Relaxed structures from a DFT study of these cases:
- MoF6 adsorbed on a full inhibitor layer of butylphosphonic acid (bound by BuPO3H2 + OH* → PC4H10O3* + H2O; 5.4 per nm²) on amorphous Al2O3 with 7.2 OH per nm²
- the reaction [C4H9O3P]H* + MoF6 → [C4H9O3P]MoF5* + HF at a full inhibitor layer of butylphosphonic acid (bound by BuPO3H2 + OH* → PC4H10O3* + H2O; 5.4 per nm²) on amorphous Al2O3 with 7.2 OH per nm²
- the reaction O-H* + MoF6 → O-MoF5* + HF at a full inhibitor layer of butylphosphonic acid (bound by BuPO3H2 + OH* → PC4H10O3* + H2O; 5.4 per nm²) on amorphous Al2O3 with 7.2 OH per nm²
- the reaction MoF6 → MoF5* + F* at a full inhibitor layer of butylphosphonic acid (bound by BuPO3H2 + OH* → PC4H10O3* + H2O; 5.4 per nm²) on amorphous Al2O3 with 7.2 OH per nm²
- MoF6 adsorbed on a full inhibitor layer of butylphosphonic acid (bound by BuPO3H2 + OH* → PC4H10O3* + H2O; 5.4 per nm²), less one molecule per cell, on amorphous Al2O3 with 7.2 OH per nm²
- the reaction [C4H9O3P]H* + MoF6 → [C4H9O3P]MoF5* + HF at a full inhibitor layer of butylphosphonic acid (bound by BuPO3H2 + OH* → PC4H10O3* + H2O; 5.4 per nm²), less one molecule per cell, on amorphous Al2O3 with 7.2 OH per nm²
- the reaction O-H* + MoF6 → O-MoF5* + HF at a full inhibitor layer of butylphosphonic acid (bound by BuPO3H2 + OH* → PC4H10O3* + H2O; 5.4 per nm²), less one molecule per cell, on amorphous Al2O3 with 7.2 OH per nm²
- the reaction MoF6 → MoF5* + F* at a full inhibitor layer of butylphosphonic acid (bound by BuPO3H2 + OH* → PC4H10O3* + H2O; 5.4 per nm²), less one molecule per cell, on amorphous Al2O3 with 7.2 OH per nm²

They can include metastable forms and reference structures, such as a clean host or a free molecule. Learned potentials proposed many of the starting structures, and made any amorphous part.

A slab (Al36C20F6H59MoO71P5), relaxed in r2SCAN+rVV10 with the first 52 atoms held:
198
Lattice="10.3634 0 0 -0.0736 10.699 0 0 0 32.5" pbc="T T F"
H 0.559 4.656 6
H 9.607 0.713 6.199
H 5.632 10.403 6.731
O 0.467 5.129 6.829
O 9.748 10.666 6.761
H 9.216 6.821 7.071
O 5.081 10.394 7.52
H 5.85 3.325 7.611
H 1.074 0.032 7.696
O 8.667 6.339 7.703
O 9.895 2.857 7.856
O 7.309 9.059 7.923
O 7.394 1.112 8.008
O 5.21 2.731 8.013
O 2.407 3.369 8.13
Al 9.449 4.684 8.081
Al 1.776 5.05 8.104
O 2.843 6.349 8.106
Al 8.641 10.293 8.097
O 1.708 0.529 8.281
Al 1.059 2.227 8.485
Al 5.694 1.061 8.626
O 7.882 4.029 8.639
O 9.609 8.793 8.656
Al 8.473 2.212 8.85
Al 5.698 9.097 8.78
Al 8.071 7.672 8.858
O 3.776 9.044 9.201
Al 3.864 3.176 9.336
O 0.419 4.942 9.326
O 9.387 0.712 9.424
Al 3.141 7.388 9.432
O 4.031 1.361 9.509
O 6.329 7.542 9.528
Al 2.936 10.63 9.5
O 5.972 10.427 9.972
Al 6.879 4.149 10.114
O 0.801 2.328 10.245
O 5.134 4.168 10.174
Al 10.305 8.272 10.16
O 1.593 7.613 10.329
O 9.011 7.104 10.36
O 7.605 2.534 10.503
O 2.728 4.054 10.619
Al 0.226 0.58 10.739
O 4.096 6.629 10.674
Al 0.954 4.024 10.781
O 1.936 10.629 10.955
O 7.274 5.504 11.122
Al 5.875 6.843 11.183
O 9.971 9.604 11.252
Al 4.009 4.947 11.604
Al 8.903 5.956 11.709
Al 5.806 10.219 11.694
O 10.033 4.503 11.901
Al 8.198 1.916 12.049
Al 1.98 7.255 12.094
O 6.219 8.475 12.148
O 9.876 1.395 12.262
O 4.354 0.195 12.376
O 7.106 0.559 12.467
O 4.594 3.443 12.631
O 2.461 5.602 12.6
O 5.246 5.907 12.646
O 0.252 7.386 12.616
Al 2.498 10.359 12.671
Al 10.063 9.107 12.916
O 2.728 8.551 13.078
Al 4.107 1.829 13.177
O 7.779 3.266 13.169
O 2.403 1.476 13.374
O 8.6 5.87 13.476
O 0.833 10.279 13.473
Al 6.081 3.565 13.69
Al 9.487 4.27 13.674
Al 0.621 1.314 13.824
Al 6.958 8.521 13.795
O 8.688 8.539 13.815
Al 6.796 0.716 14.235
O 5.534 1.932 14.309
Al 2.157 5.285 14.331
Al 5.005 6.14 14.339
Al 9.793 6.921 14.379
O 10.158 2.796 14.503
O 0.436 5.365 14.538
O 6.066 9.85 14.545
O 3.351 6.568 14.849
O 6.176 7.345 14.875
O 8.304 0.893 14.958
O 5.758 4.708 14.98
O 0.802 8.08 15.025
Al 2.615 8.217 15.037
O 2.939 3.899 15.097
O 3.63 9.695 15.396
Al 8.886 2.301 15.705
H 6.618 6.977 15.701
O 1.049 0.713 15.763
H 0.426 8.43 15.851
O 7.897 3.637 16.035
O 9.048 7.049 16.02
H 3.116 10.213 16.03
H 2.32 1.414 16.108
Al 5.515 9.555 16.255
O 3.222 1.788 16.4
P 3.289 3.358 16.505
H 8.65 9.806 16.57
Al 6.402 4.322 16.682
F 7.183 9.243 16.683
O 9.633 9.832 16.749
P 0.137 0.453 16.986
H 4.656 0.922 16.981
O 4.693 3.624 16.993
O 6.985 6.072 16.976
O 2.444 7.932 16.964
O 5.455 0.402 17.186
O 9.644 1.7 17.196
H 1.076 3.362 17.175
H 8.867 4.364 17.152
P 8.471 6.42 17.266
O 4.9 8.243 17.266
H 1.793 4.937 17.424
C 1.959 3.869 17.582
O 9.264 5.132 17.664
O 3.875 6.055 17.847
P 3.647 7.598 17.846
O 6.834 3.928 18.428
H 8.097 8.413 18.438
H 1.34 9.804 18.414
C 1.018 0.123 18.483
F 7.301 1.066 18.538
H 1.871 0.792 18.565
H 4.338 5.635 18.66
C 8.658 7.505 18.658
H 9.721 7.774 18.68
F 3.887 0.348 18.935
C 2.12 3.575 19.071
H 2.332 2.514 19.239
F 6.142 9.495 19.216
Mo 5.718 0.572 19.397
H 0.014 3.417 19.535
H 2.991 4.104 19.455
O 5.305 2.371 19.572
H 0.652 5.031 19.644
C 3.447 8.047 19.563
H 3.251 9.116 19.649
H 9.475 10.362 19.561
C 0.077 0.287 19.687
H 10.076 1.316 19.718
P 6.001 3.844 19.688
C 0.888 3.986 19.869
O 4.962 4.904 19.858
H 7.161 6.616 19.926
C 8.218 6.9 19.987
H 1.403 7.481 19.967
H 4.443 7.884 19.988
H 2.555 6.165 20.124
H 8.787 5.983 20.176
C 2.407 7.228 20.328
F 7.008 0.706 20.777
H 7.772 2.886 20.909
H 7.815 8.776 20.949
F 4.844 0.049 20.986
H 0.945 9.576 20.996
C 0.69 10.639 21
H 1.718 0.475 21.071
C 7.02 3.646 21.142
C 8.415 7.88 21.136
H 9.462 8.206 21.15
H 7.538 4.595 21.296
C 1.112 3.813 21.363
H 1.35 2.776 21.61
H 1.949 4.427 21.706
C 2.486 7.442 21.841
H 0.229 4.099 21.939
H 5.476 2.475 22.108
H 4.64 7.536 22.135
H 2.365 8.504 22.075
H 9.216 10.439 22.136
C 10.249 0.258 22.202
H 3.983 5.902 22.162
H 10.033 1.329 22.254
H 1.637 6.923 22.302
C 6.199 3.249 22.377
C 3.786 6.935 22.455
H 7.025 6.903 22.487
C 8.052 7.281 22.487
H 5.623 4.117 22.715
H 8.712 6.446 22.737
H 0.294 10.668 23.138
H 7.586 1.821 23.169
H 8.793 4.019 23.282
H 8.133 8.021 23.284
C 7.066 2.719 23.516
H 3.747 6.985 23.545
C 8.07 3.731 24.049
H 6.406 2.398 24.328
H 7.57 4.641 24.389
H 8.635 3.322 24.888

A slab (Al36C20F6H59MoO71P5), relaxed in r2SCAN+rVV10 with the first 52 atoms held:
198
Lattice="10.3634 0 0 -0.0736 10.699 0 0 0 32.5" pbc="T T F"
H 0.559 4.656 6
H 9.607 0.713 6.199
H 5.632 10.403 6.731
O 0.467 5.129 6.829
O 9.748 10.666 6.761
H 9.216 6.821 7.071
O 5.081 10.394 7.52
H 5.85 3.325 7.611
H 1.074 0.032 7.696
O 8.667 6.339 7.703
O 9.895 2.857 7.856
O 7.309 9.059 7.923
O 7.394 1.112 8.008
O 5.21 2.731 8.013
O 2.407 3.369 8.13
Al 9.449 4.684 8.081
Al 1.776 5.05 8.104
O 2.843 6.349 8.106
Al 8.641 10.293 8.097
O 1.708 0.529 8.281
Al 1.059 2.227 8.485
Al 5.694 1.061 8.626
O 7.882 4.029 8.639
O 9.609 8.793 8.656
Al 8.473 2.212 8.85
Al 5.698 9.097 8.78
Al 8.071 7.672 8.858
O 3.776 9.044 9.201
Al 3.864 3.176 9.336
O 0.419 4.942 9.326
O 9.387 0.712 9.424
Al 3.141 7.388 9.432
O 4.031 1.361 9.509
O 6.329 7.542 9.528
Al 2.936 10.63 9.5
O 5.972 10.427 9.972
Al 6.879 4.149 10.114
O 0.801 2.328 10.245
O 5.134 4.168 10.174
Al 10.305 8.272 10.16
O 1.593 7.613 10.329
O 9.011 7.104 10.36
O 7.605 2.534 10.503
O 2.728 4.054 10.619
Al 0.226 0.58 10.739
O 4.096 6.629 10.674
Al 0.954 4.024 10.781
O 1.936 10.629 10.955
O 7.274 5.504 11.122
Al 5.875 6.843 11.183
O 9.971 9.604 11.252
Al 4.009 4.947 11.604
Al 8.894 5.957 11.701
Al 5.796 10.223 11.691
O 10.034 4.513 11.888
Al 8.189 1.912 12.043
Al 1.979 7.254 12.095
O 6.226 8.484 12.142
O 9.875 1.402 12.26
O 4.347 0.203 12.376
O 7.101 0.552 12.462
O 2.461 5.599 12.606
O 5.228 5.956 12.637
O 0.251 7.389 12.621
O 4.641 3.466 12.695
Al 2.491 10.379 12.673
Al 10.055 9.109 12.924
O 7.794 3.272 13.139
O 2.711 8.562 13.085
Al 4.118 1.848 13.181
O 2.399 1.487 13.389
O 8.588 5.865 13.471
O 0.825 10.287 13.483
Al 9.481 4.264 13.637
Al 0.592 1.322 13.834
Al 6.954 8.506 13.786
O 8.686 8.516 13.837
Al 6.153 3.52 13.873
Al 6.811 0.685 14.232
O 5.525 1.874 14.342
Al 2.144 5.279 14.336
Al 4.948 6.169 14.313
Al 9.786 6.907 14.371
O 10.117 2.813 14.516
O 0.426 5.361 14.517
O 6.066 9.829 14.553
O 8.36 0.827 14.897
O 3.303 6.589 14.854
O 6.156 7.338 14.87
O 5.59 4.74 15.017
O 0.762 8.091 15.033
Al 2.574 8.234 15.022
O 2.865 3.902 15.176
O 3.618 9.691 15.404
Al 8.796 2.298 15.653
H 6.592 6.953 15.678
O 0.983 0.741 15.778
O 7.502 3.394 15.771
H 0.39 8.449 15.857
H 3.111 10.223 16.031
H 2.274 1.405 16.13
O 9.079 6.915 16.052
Al 5.485 9.529 16.246
O 3.174 1.772 16.439
P 3.224 3.342 16.565
H 8.607 9.805 16.588
Al 6.29 4.272 16.657
F 7.148 9.219 16.706
O 9.584 9.849 16.793
P 0.055 0.498 16.989
H 4.613 0.886 17.014
O 6.955 5.981 16.982
O 2.4 7.956 16.968
O 4.626 3.604 17.075
O 5.404 0.356 17.226
O 9.535 1.736 17.175
H 1.028 3.29 17.322
P 8.434 6.318 17.268
O 4.871 8.21 17.26
H 1.709 4.886 17.504
C 1.915 3.827 17.679
O 9.208 4.992 17.652
O 3.792 6.047 17.845
P 3.599 7.6 17.837
H 8.607 4.353 18.096
O 6.915 3.829 18.388
H 8.009 8.319 18.413
H 1.35 9.935 18.413
C 0.941 0.216 18.495
H 1.734 0.954 18.596
F 7.279 0.961 18.556
H 4.321 5.645 18.609
C 8.604 7.435 18.643
H 9.658 7.739 18.636
F 3.829 0.386 18.964
C 2.155 3.576 19.166
F 6.069 9.444 19.249
H 2.45 2.538 19.35
Mo 5.673 0.527 19.407
H 3.004 4.171 19.502
O 5.327 2.35 19.564
C 3.409 8.051 19.556
H 3.232 9.123 19.641
H 9.459 10.255 19.564
C 10.347 0.277 19.691
H 9.863 1.257 19.714
H 0.092 3.278 19.728
P 6.064 3.791 19.661
H 0.614 4.944 19.764
O 5.071 4.894 19.799
C 0.932 3.924 20.007
H 7.163 6.542 19.974
C 8.215 6.849 19.994
H 1.352 7.534 19.966
H 4.4 7.867 19.984
H 2.473 6.189 20.103
H 8.814 5.952 20.191
C 2.352 7.253 20.319
F 6.957 0.663 20.797
H 7.788 2.779 20.914
H 7.802 8.731 20.945
C 0.701 0.023 21.009
F 4.789 0.021 20.996
H 0.956 9.679 21.039
H 1.617 0.624 21.053
C 7.078 3.587 21.119
C 8.426 7.849 21.126
H 9.466 8.195 21.106
H 7.644 4.51 21.256
C 1.225 3.811 21.496
H 1.524 2.796 21.766
H 2.043 4.477 21.781
C 2.448 7.451 21.833
H 5.467 2.521 22.097
H 0.355 4.074 22.101
H 3.984 5.934 22.083
H 4.601 7.584 22.128
H 2.324 8.51 22.08
C 10.176 0.326 22.208
H 9.9 1.384 22.225
H 9.175 10.451 22.165
H 1.609 6.922 22.299
C 6.226 3.264 22.356
C 3.762 6.949 22.422
H 7.087 6.873 22.527
C 8.112 7.253 22.49
H 5.692 4.169 22.665
H 8.783 6.42 22.718
H 0.316 0.096 23.15
H 7.532 1.788 23.195
H 8.836 3.937 23.272
H 8.221 7.994 23.284
C 7.053 2.718 23.517
H 3.726 6.951 23.513
C 8.099 3.693 24.039
H 6.37 2.449 24.328
H 7.638 4.63 24.364
H 8.643 3.274 24.888

A slab (Al36C20H59O71P5), relaxed in r2SCAN+rVV10 with the first 52 atoms held:
191
Lattice="10.3634 0 0 -0.0736 10.699 0 0 0 32.5" pbc="T T F"
H 0.559 4.656 6
H 9.607 0.713 6.199
H 5.632 10.403 6.731
O 0.467 5.129 6.829
O 9.748 10.666 6.761
H 9.216 6.821 7.071
O 5.081 10.394 7.52
H 5.85 3.325 7.611
H 1.074 0.032 7.696
O 8.667 6.339 7.703
O 9.895 2.857 7.856
O 7.309 9.059 7.923
O 7.394 1.112 8.008
O 5.21 2.731 8.013
O 2.407 3.369 8.13
Al 9.449 4.684 8.081
Al 1.776 5.05 8.104
O 2.843 6.349 8.106
Al 8.641 10.293 8.097
O 1.708 0.529 8.281
Al 1.059 2.227 8.485
Al 5.694 1.061 8.626
O 7.882 4.029 8.639
O 9.609 8.793 8.656
Al 8.473 2.212 8.85
Al 5.698 9.097 8.78
Al 8.071 7.672 8.858
O 3.776 9.044 9.201
Al 3.864 3.176 9.336
O 0.419 4.942 9.326
O 9.387 0.712 9.424
Al 3.141 7.388 9.432
O 4.031 1.361 9.509
O 6.329 7.542 9.528
Al 2.936 10.63 9.5
O 5.972 10.427 9.972
Al 6.879 4.149 10.114
O 0.801 2.328 10.245
O 5.134 4.168 10.174
Al 10.305 8.272 10.16
O 1.593 7.613 10.329
O 9.011 7.104 10.36
O 7.605 2.534 10.503
O 2.728 4.054 10.619
Al 0.226 0.58 10.739
O 4.096 6.629 10.674
Al 0.954 4.024 10.781
O 1.936 10.629 10.955
O 7.274 5.504 11.122
Al 5.875 6.843 11.183
O 9.971 9.604 11.252
Al 4.009 4.947 11.604
Al 8.9 5.916 11.701
Al 5.811 10.228 11.698
O 10.046 4.493 11.931
Al 8.164 1.949 12.088
Al 2.024 7.281 12.091
O 6.229 8.499 12.188
O 9.83 1.37 12.263
O 4.347 0.194 12.366
O 7.103 0.539 12.541
O 2.481 5.61 12.537
O 4.54 3.451 12.64
O 5.272 5.897 12.631
O 0.321 7.462 12.651
Al 2.48 10.371 12.658
Al 10.071 9.146 12.9
Al 4.042 1.835 13.133
O 2.765 8.585 13.077
O 7.643 3.175 13.286
O 2.358 1.475 13.352
O 8.685 5.92 13.472
O 0.84 10.291 13.456
Al 0.559 1.323 13.835
Al 5.972 3.519 13.774
Al 9.647 4.391 13.814
Al 7.012 8.53 13.818
O 8.739 8.591 13.853
Al 6.736 0.768 14.286
O 5.399 1.873 14.309
Al 2.275 5.289 14.269
Al 5.074 6.141 14.33
Al 9.904 7.006 14.344
O 10.084 2.795 14.474
O 0.591 5.485 14.482
O 3.413 6.6 14.707
O 6.241 9.834 14.744
O 6.302 7.284 14.837
O 5.658 4.676 15.024
Al 2.673 8.229 15.017
O 8.24 1.035 15.119
O 2.841 3.835 15.065
O 0.877 8.155 15.108
O 3.591 9.807 15.385
H 3.103 10.608 15.648
H 8.486 0.243 15.738
O 0.788 0.713 15.685
H 6.742 6.909 15.654
Al 8.788 2.647 15.881
O 9.061 4.46 15.922
H 0.492 8.445 15.948
H 1.945 1.363 16.044
O 9.195 6.951 16.008
Al 5.236 9.829 16.223
O 2.903 1.661 16.327
P 3.125 3.195 16.447
O 7.097 3.005 16.474
H 6.594 2.184 16.673
P 8.675 5.727 16.732
O 9.186 10.117 16.749
O 7.158 5.845 16.833
O 5.804 0.578 16.948
O 4.521 3.331 16.942
Al 5.893 4.495 16.919
O 2.827 7.782 16.857
P 10.281 0.496 16.974
O 4.611 5.962 17.176
O 5.219 8.411 17.235
O 9.66 1.893 17.269
H 0.98 3.514 17.408
H 2.003 4.956 17.517
C 1.988 3.867 17.645
P 4.126 7.347 17.555
H 5.611 0.936 17.844
H 1.307 9.706 18.011
C 1.027 0.008 18.294
H 1.907 0.654 18.304
H -0.001 5.427 18.385
C 9.315 5.718 18.391
H 8.355 7.679 18.453
O 6.225 4.247 18.73
H 8.755 4.95 18.933
H 10.033 7.69 18.917
C 9.105 7.118 19.018
H 2.601 2.398 19.119
C 2.418 3.475 19.061
O 5.537 1.797 19.324
H 3.385 3.932 19.273
C 3.788 7.413 19.309
H 3.019 6.653 19.498
H 3.332 8.386 19.513
H 9.685 10.163 19.608
P 6.104 3.102 19.74
C 0.297 10.659 19.674
H 8.427 2.567 19.776
H 0.425 3.495 19.885
H 5.534 6.295 19.875
H 0.178 0.982 20.021
C 1.422 3.881 20.136
H 1.331 4.973 20.141
H 5.696 8.021 20.093
C 4.996 7.189 20.211
H 1.318 8.894 20.314
C 7.711 2.915 20.531
H 7.723 6.511 20.525
C 8.661 7.071 20.476
C 1.183 9.922 20.672
H 2.181 10.378 20.675
H 8.033 3.914 20.848
H 8.419 8.092 20.792
O 5.183 3.691 20.938
H 5.276 4.649 21.003
H 9.839 5.406 21.225
H 7.624 0.939 21.39
C 9.663 6.461 21.443
H 0.265 6.973 21.396
C 1.839 3.398 21.518
H 1.864 2.305 21.554
C 7.659 1.976 21.738
C 4.581 7.067 21.676
H 2.842 3.744 21.766
H 3.875 6.232 21.784
H 4.018 7.965 21.956
H 9.973 9.488 22.096
C 0.622 9.898 22.085
H 9.77 1.978 22.152
H 6.729 2.145 22.291
H 1.148 3.743 22.289
H 6.322 5.977 22.415
H 0.652 0.202 22.509
H 9.304 6.527 22.473
C 5.752 6.885 22.633
H 6.447 7.725 22.563
C 8.835 2.173 22.686
H 1.236 9.284 22.748
H 8.876 3.227 22.987
H 8.69 0.237 23.654
H 5.411 6.815 23.667
C 8.74 1.294 23.925
H 7.839 1.53 24.496
H 9.6 1.428 24.584

A slab (Al36C20F6H59MoO71P5), relaxed in r2SCAN+rVV10 with the first 52 atoms held:
198
Lattice="10.3634 0 0 -0.0736 10.699 0 0 0 32.5" pbc="T T F"
H 0.559 4.656 6
H 9.607 0.713 6.199
H 5.632 10.403 6.731
O 0.467 5.129 6.829
O 9.748 10.666 6.761
H 9.216 6.821 7.071
O 5.081 10.394 7.52
H 5.85 3.325 7.611
H 1.074 0.032 7.696
O 8.667 6.339 7.703
O 9.895 2.857 7.856
O 7.309 9.059 7.923
O 7.394 1.112 8.008
O 5.21 2.731 8.013
O 2.407 3.369 8.13
Al 9.449 4.684 8.081
Al 1.776 5.05 8.104
O 2.843 6.349 8.106
Al 8.641 10.293 8.097
O 1.708 0.529 8.281
Al 1.059 2.227 8.485
Al 5.694 1.061 8.626
O 7.882 4.029 8.639
O 9.609 8.793 8.656
Al 8.473 2.212 8.85
Al 5.698 9.097 8.78
Al 8.071 7.672 8.858
O 3.776 9.044 9.201
Al 3.864 3.176 9.336
O 0.419 4.942 9.326
O 9.387 0.712 9.424
Al 3.141 7.388 9.432
O 4.031 1.361 9.509
O 6.329 7.542 9.528
Al 2.936 10.63 9.5
O 5.972 10.427 9.972
Al 6.879 4.149 10.114
O 0.801 2.328 10.245
O 5.134 4.168 10.174
Al 10.305 8.272 10.16
O 1.593 7.613 10.329
O 9.011 7.104 10.36
O 7.605 2.534 10.503
O 2.728 4.054 10.619
Al 0.226 0.58 10.739
O 4.096 6.629 10.674
Al 0.954 4.024 10.781
O 1.936 10.629 10.955
O 7.274 5.504 11.122
Al 5.875 6.843 11.183
O 9.971 9.604 11.252
Al 4.009 4.947 11.604
Al 8.899 5.94 11.717
Al 5.779 10.222 11.694
O 10.074 4.52 11.936
Al 8.126 1.932 12.087
Al 2 7.268 12.1
O 6.195 8.511 12.208
O 9.805 1.392 12.255
O 4.329 0.195 12.381
O 7.089 0.495 12.55
O 2.49 5.602 12.563
O 5.285 5.889 12.612
O 0.281 7.434 12.632
O 4.517 3.451 12.672
Al 2.458 10.37 12.656
Al 10.08 9.136 12.903
Al 4.018 1.834 13.148
O 2.716 8.588 13.076
O 2.327 1.511 13.312
O 7.533 3.084 13.294
O 0.815 10.325 13.435
O 8.702 5.886 13.502
Al 0.546 1.359 13.803
Al 5.92 3.507 13.841
Al 9.774 4.454 13.782
Al 6.993 8.614 13.834
O 8.717 8.604 13.83
Al 6.723 0.802 14.275
Al 2.329 5.299 14.315
Al 5.099 6.194 14.288
O 5.341 1.851 14.371
O 10.059 2.852 14.448
Al 9.87 7.034 14.385
O 0.641 5.545 14.52
O 3.454 6.635 14.692
O 6.349 7.304 14.807
O 6.216 9.887 14.831
O 5.572 4.72 15.041
O 0.796 8.248 15.062
Al 2.616 8.206 15.056
O 8.208 1.064 15.157
O 2.861 3.862 15.164
O 3.629 9.674 15.478
O 0.838 0.828 15.618
H 6.772 6.936 15.631
H 8.512 0.257 15.702
H 3.219 10.524 15.711
H 0.35 8.729 15.788
H 2.017 1.335 15.934
Al 8.822 2.713 15.874
O 9.115 6.987 16.015
O 9.166 4.498 16.111
O 2.995 1.6 16.217
O 7.099 3.123 16.316
Al 5.312 9.594 16.386
P 3.186 3.115 16.484
O 9.381 10.07 16.621
H 6.729 2.345 16.759
P 8.647 5.778 16.801
O 2.599 7.541 16.817
P 0.001 0.526 16.916
Al 5.845 4.504 16.914
O 7.113 5.833 16.852
O 4.603 3.188 16.973
O 5.025 8.034 17.096
O 9.656 1.874 17.234
O 4.386 5.698 17.378
F 6.777 9.805 17.422
H 1.06 3.254 17.547
H 1.945 4.773 17.582
P 3.879 7.123 17.565
O 4.768 0.095 17.702
C 2.044 3.694 17.736
H 1.352 9.755 18.019
F 6.952 1.379 18.082
C 1.112 0.085 18.247
H 2.017 0.694 18.236
H -0.033 5.806 18.469
C 9.243 5.91 18.471
H 7.881 7.609 18.599
O 6.327 4.124 18.729
H 9.544 8.001 18.935
H 8.834 5.048 19.005
Mo 5.86 0.178 19.083
C 8.777 7.239 19.106
C 2.532 3.403 19.155
H 2.642 2.325 19.318
H 3.535 3.822 19.271
H 2.348 7.138 19.319
C 3.401 7.436 19.266
H 3.408 8.524 19.377
F 5.77 9.067 19.528
H 9.677 10.471 19.524
C 0.417 0.13 19.613
H 0.353 1.172 19.948
O 5.573 1.942 19.948
H 8.561 2.416 19.894
P 6.353 3.293 19.978
F 7.447 10.696 19.951
H 0.593 3.619 20.067
H 1.565 5.075 20.084
C 1.616 3.987 20.221
H 5.259 6.841 20.184
F 4.406 0.001 20.323
H 1.081 8.95 20.3
H 3.881 5.729 20.419
C 4.183 6.782 20.394
C 7.986 2.996 20.622
C 8.467 7.114 20.594
C 1.083 9.989 20.647
H 8.445 3.988 20.698
H 7.628 6.416 20.717
H 2.133 10.292 20.685
H 5.351 4.966 20.874
H 8.106 8.084 20.95
O 5.624 4.076 21.143
H 9.969 5.644 21.163
H 0.131 7.315 21.34
C 9.638 6.645 21.447
C 2.088 3.662 21.63
C 3.889 7.425 21.746
H 4.121 8.492 21.679
H 4.101 0.744 21.797
H 2.066 2.587 21.819
H 3.122 3.977 21.782
H 7.825 1.263 21.901
H 2.813 7.353 21.946
C 7.963 2.34 22.012
H 9.766 9.859 22.013
C 0.475 10.074 22.037
H 10.102 2.292 22.183
H 1.469 4.151 22.384
H 0.686 0.371 22.46
H 9.373 6.616 22.506
H 7.112 2.712 22.59
F 3.839 0.992 22.66
H 5.75 6.862 22.704
H 0.949 9.367 22.722
C 9.247 2.626 22.778
H 9.361 3.71 22.89
C 4.673 6.792 22.887
H 4.423 5.735 23.011
H 4.468 7.293 23.833
H 9.162 0.878 24.056
C 9.27 1.961 24.146
H 10.205 2.161 24.67
H 8.449 2.325 24.768
